Relaxed structures: P-3m1 Pr2O2S(0001) on P63/mmc MoTe2(0001)

3 cells of Pr2O2S(0001) on 4 of MoTe2(0001), with [01-10] along [11-20]; the film is strained by +2.4% and +2.4% in the plane and −2.1% along its normal. The learned potential PET-MAD placed the film on the substrate, for up to three pairs of terminations. DFT then relaxed up to 6 Å on each side of the interface, with the rest of the substrate held and the rest of the film rigid, and the same atoms of each slab alone.

The strained slab of P-3m1 Pr2O2S(0001) alone (18 O, 18 Pr and 9 S atoms), relaxed in r2SCAN+rVV10:
45
Lattice="7.0916 0 0 -3.5458 6.1415 0 0 0 32" pbc="T T F"
O 3.281 0.018 6.811
O -0.265 2.065 6.811
O 3.281 4.112 6.811
Pr 0.917 0.018 7.368
Pr 4.463 2.066 7.368
Pr 0.917 4.113 7.368
S 5.645 0.018 9.27
S 2.099 2.065 9.27
S -1.447 4.112 9.27
Pr 3.281 0.018 11.157
Pr -0.265 2.065 11.157
Pr 3.281 4.112 11.157
O 0.917 0.018 11.762
O 4.463 2.065 11.762
O 0.917 4.112 11.762
O 3.279 0.02 13.514
O -0.267 2.067 13.514
O 3.279 4.115 13.514
Pr 0.917 0.019 14.114
Pr 4.462 2.067 14.114
Pr 0.917 4.114 14.114
S 5.644 0.018 15.997
S 2.098 2.065 15.997
S -1.448 4.112 15.997
Pr 3.281 0.017 17.881
Pr -0.265 2.064 17.881
Pr 3.281 4.112 17.881
O 0.917 0.018 18.481
O 4.463 2.065 18.481
O 0.917 4.112 18.481
O 3.279 0.02 20.233
O -0.267 2.067 20.233
O 3.279 4.115 20.233
Pr 0.91 0.016 20.86
Pr 4.456 2.063 20.86
Pr 0.91 4.11 20.86
S 5.64 0.017 22.8
S 2.094 2.064 22.8
S -1.452 4.111 22.8
Pr 3.275 0.012 24.75
Pr -0.271 2.059 24.75
Pr 3.275 4.106 24.75
O 0.913 0.012 25.3
O 4.459 2.059 25.3
O 0.913 4.106 25.3
